Relaxed structures: Al0.25Ga0.75As0.4375Sb0.5625/AlAs0.125Sb0.875 on Al0.25Ga0.75As0.4375Sb0.5625(001)

Each layer is strained to the substrate's lattice, and an alloy is one quasirandom cell.

Bulk Al0.25Ga0.75As0.4375Sb0.5625, strained in its (001) plane (4 Al, 7 As, 12 Ga and 9 Sb atoms), relaxed in r2SCAN+rVV10:
32
Lattice="8.3693 0 0 0 8.3693 0 0 0 11.8274" pbc="T T T"
Ga 4.278 4.201 0.653
Ga 4.206 8.363 0.74
Ga 8.244 4.178 0.813
Ga 8.366 0.015 0.908
As 2.141 0.02 2.18
As 6.241 0.008 2.194
Sb 2.12 4.18 2.194
As 6.216 4.173 2.194
Ga 6.256 6.28 3.518
Al 6.173 2.082 3.585
Ga 2.102 6.399 3.611
Al 2.207 1.97 3.692
As 4.225 2.034 5.105
Sb 8.341 2.06 5.132
Sb 4.213 6.304 5.118
Sb 8.333 6.314 5.13
Al 4.189 4.062 6.502
Ga 4.283 0.076 6.628
Ga 0 4.185 6.66
Ga 8.248 0.007 6.763
Sb 2.132 0.015 8.156
As 6.213 0.022 8.161
Sb 2.147 4.171 8.158
Sb 6.227 4.174 8.158
Ga 6.185 1.992 9.64
Ga 6.168 6.388 9.611
Ga 2.21 6.282 9.714
Al 2.215 2.091 9.76
Sb 8.336 2.063 11.139
As 4.225 6.31 11.134
Sb 8.341 6.313 11.131
As 4.236 2.067 11.158

Bulk AlAs0.125Sb0.875, strained in its (001) plane (AlAs0.125Sb0.875), relaxed in r2SCAN+rVV10:
{"group": "C2", "cell": {"a": 11.836, "b": 11.836, "c": 12.553, "beta": 90.0}, "sites": [["Al", "2a", 0, 0.2388, 0], ["Al", "2a", 0, 0.7501, 0], ["Al", "2b", 0, 0.2498, 0.5], ["Al", "2b", 0, 0.7519, 0.5], ["Al", "4c", 0.0006, 0.4989, 0.2482], ["Al", "4c", 0.0059, 0.0063, 0.2419], ["Al", "4c", 0.2424, 0.2445, 0.2404], ["Al", "4c", 0.2431, 0.0059, 0.0076], ["Al", "4c", 0.249, 0.999, 0.5016], ["Al", "4c", 0.2499, 0.2502, 0.75], ["As", "4c", 0.1221, 0.1256, 0.1222], ["Sb", "4c", 0.1226, 0.1243, 0.6274], ["Sb", "4c", 0.1242, 0.8776, 0.3724], ["Sb", "4c", 0.1249, 0.373, 0.8776], ["Sb", "4c", 0.1256, 0.3725, 0.3726], ["Sb", "4c", 0.1258, 0.877, 0.877], ["Sb", "4c", 0.1275, 0.6256, 0.6274], ["Sb", "4c", 0.1276, 0.6242, 0.1226]]}

A superlattice of the two layers (30 Al, 15 As, 18 Ga and 33 Sb atoms), relaxed in r2SCAN:
96
Lattice="8.3693 0 0 0 8.3693 0 0 0 36.5669" pbc="T T T"
Ga 4.222 4.097 0.616
Ga 4.192 0.077 0.714
Ga 8.299 4.152 0.726
Ga 8.367 0.04 0.821
As 6.25 0.039 2.14
As 2.123 0.053 2.148
As 6.231 4.141 2.093
Sb 2.11 4.153 2.199
Ga 6.255 6.271 3.435
Al 6.193 2.091 3.556
Ga 2.102 6.411 3.563
Al 2.19 1.964 3.702
As 4.234 2.036 5.08
Sb 8.333 2.061 5.139
Sb 4.221 6.305 5.067
Sb 8.324 6.315 5.081
Al 4.191 4.067 6.477
Ga 4.282 0.071 6.606
Ga -0.001 4.201 6.645
Ga 8.235 8.363 6.746
Sb 2.126 0.011 8.146
Sb 2.15 4.175 8.145
Sb 6.225 4.179 8.143
As 6.206 0.017 8.152
Ga 6.183 1.992 9.631
Ga 6.168 6.388 9.608
Ga 2.209 6.28 9.717
Al 2.212 2.093 9.758
Sb 8.328 2.065 11.148
As 4.23 6.309 11.136
Sb 8.334 6.31 11.143
As 4.239 2.068 11.159
Ga 4.294 4.203 12.495
Ga 4.205 8.358 12.576
Ga 8.219 4.178 12.664
Ga 8.361 0.015 12.751
As 2.146 0.014 14.024
Sb 2.123 4.179 13.998
As 6.229 0.006 14.05
As 6.207 4.18 14.09
Ga 6.248 6.307 15.431
Ga 2.106 6.372 15.439
Al 2.22 1.993 15.503
Al 6.156 2.06 15.472
Sb 0.005 2.047 16.949
As 4.185 2.038 16.991
Sb 0.004 6.321 17.011
Sb 4.171 6.308 17.019
Al 4.177 4.061 18.409
Al 4.11 0.103 18.547
Al 0.008 4.149 18.517
Al 0.095 0.04 18.654
Sb 6.249 0.047 20.105
As 2.142 0.058 20.076
Sb 2.133 4.146 20.067
Sb 6.238 4.131 20.058
Al 2.13 6.386 21.494
Al 2.19 2.003 21.64
Al 6.253 6.264 21.598
Al 6.17 2.098 21.747
Sb 0.032 6.289 23.119
Sb 0.022 2.082 23.179
As 4.155 2.078 23.183
Sb 4.162 6.285 23.175
Al 4.184 0.098 24.676
Al 4.168 4.08 24.661
Al 0.018 4.198 24.741
Al 0.002 8.356 24.757
Sb 2.115 0.009 26.314
Sb 6.256 0.011 26.312
Sb 2.116 4.174 26.316
Sb 6.258 4.174 26.315
Al 2.094 2.094 27.915
Al 6.281 2.077 27.938
Al 2.11 6.275 27.902
Al 6.263 6.293 27.925
Sb 0.02 2.072 29.521
Sb 4.17 2.073 29.526
Sb 0.019 6.299 29.527
Sb 4.169 6.3 29.528
Al 0.004 4.17 31.099
Al 4.186 4.189 31.084
Al 0.118 0.019 31.178
Al 4.074 0 31.165
Sb 6.27 0.023 32.636
As 2.108 0.026 32.682
Sb 2.106 4.171 32.691
Sb 6.268 4.16 32.692
Al 2.084 6.388 34.143
Al 2.197 1.995 34.227
Al 6.298 6.305 34.213
Al 6.16 2.06 34.299
Sb 0.005 2.059 35.737
Sb 4.177 6.308 35.742
As 4.168 2.05 35.753
Sb 0.017 6.314 35.804
